Relaxed crystal structures

Ba2SiO4 (Pnma), relaxed in r2SCAN0:
{"group": "Pnma", "cell": {"a": 7.485, "b": 5.779, "c": 10.212}, "sites": [["Ba", "4c", 0.0086, 0.25, 0.1944], ["Ba", "4c", 0.339, 0.25, 0.9154], ["Si", "4c", 0.272, 0.25, 0.5794], ["O", "4c", 0.1942, 0.25, 0.4294], ["O", "4c", 0.4881, 0.25, 0.5838], ["O", "8d", 0.1931, 0.0196, 0.6497]]}

Ca2GeO4 (I4/mmm), relaxed in r2SCAN0:
{"group": "I4/mmm", "cell": {"a": 3.702, "c": 11.665}, "sites": [["Ca", "4e", 0, 0, 0.3543], ["Ge", "2a", 0, 0, 0], ["O", "4c", 0, 0.5, 0], ["O", "4e", 0, 0, 0.1607]]}

Ba2SiO4 (I4/mmm), relaxed in r2SCAN0:
{"group": "I4/mmm", "cell": {"a": 3.852, "c": 12.955}, "sites": [["Ba", "4e", 0, 0, 0.3566], ["Si", "2a", 0, 0, 0], ["O", "4c", 0, 0.5, 0], ["O", "4e", 0, 0, 0.1333]]}

Ca2SiO4 (Pnma), relaxed in r2SCAN0:
{"group": "Pnma", "cell": {"a": 6.805, "b": 5.637, "c": 9.194}, "sites": [["Ca", "4c", -0.0099, 0.25, 0.2168], ["Ca", "4c", 0.3132, 0.25, 0.9209], ["Si", "4c", 0.2812, 0.25, 0.5956], ["O", "4c", 0.1217, 0.25, 0.4637], ["O", "4c", 0.4997, 0.25, 0.532], ["O", "8d", 0.2454, 0.0204, 0.7]]}

Ca2SiO4 (I4/mmm), relaxed in r2SCAN0:
{"group": "I4/mmm", "cell": {"a": 3.545, "c": 11.594}, "sites": [["Ca", "4e", 0, 0, 0.3541], ["Si", "2a", 0, 0, 0], ["O", "4c", 0, 0.5, 0], ["O", "4e", 0, 0, 0.1549]]}

Ba2GeO4 (Pnma), relaxed in r2SCAN0:
{"group": "Pnma", "cell": {"a": 7.56, "b": 5.91, "c": 10.477}, "sites": [["Ba", "4c", 0.0052, 0.25, 0.1976], ["Ba", "4c", 0.3447, 0.25, 0.9236], ["Ge", "4c", 0.279, 0.25, 0.5781], ["O", "4c", 0.1879, 0.25, 0.4234], ["O", "4c", 0.5082, 0.25, 0.5783], ["O", "8d", 0.1944, 0.0081, 0.6506]]}

Ca2GeO4 (Cmcm), relaxed in r2SCAN0:
{"group": "Cmcm", "cell": {"a": 5.896, "b": 9.334, "c": 7.028}, "sites": [["Ca", "4a", 0, 0, 0], ["Ca", "4c", 0, 0.3254, 0.25], ["Ge", "4c", 0, 0.6501, 0.25], ["O", "8f", 0, 0.2427, 0.5506], ["O", "8g", 0.2335, 0.532, 0.25]]}

Ba2GeO4 (I4/mmm), relaxed in r2SCAN0:
{"group": "I4/mmm", "cell": {"a": 3.957, "c": 13.011}, "sites": [["Ba", "4e", 0, 0, 0.3564], ["Ge", "2a", 0, 0, 0], ["O", "4c", 0, 0.5, 0], ["O", "4e", 0, 0, 0.1421]]}
